Relaxed crystal structures

Hf4TiN5 (C2/m), relaxed in r2SCAN:
{"group": "C2/m", "cell": {"a": 10.511, "b": 3.17, "c": 7.755, "beta": 119.46}, "sites": [["Ti", "2a", 0, 0, 0], ["Hf", "4i", 0.2057, 0, 0.8054], ["Hf", "4i", 0.4031, 0, 0.6091], ["N", "2c", 0, 0, 0.5], ["N", "4i", 0.2005, 0, 0.2997], ["N", "4i", 0.401, 0, 0.0993]]}
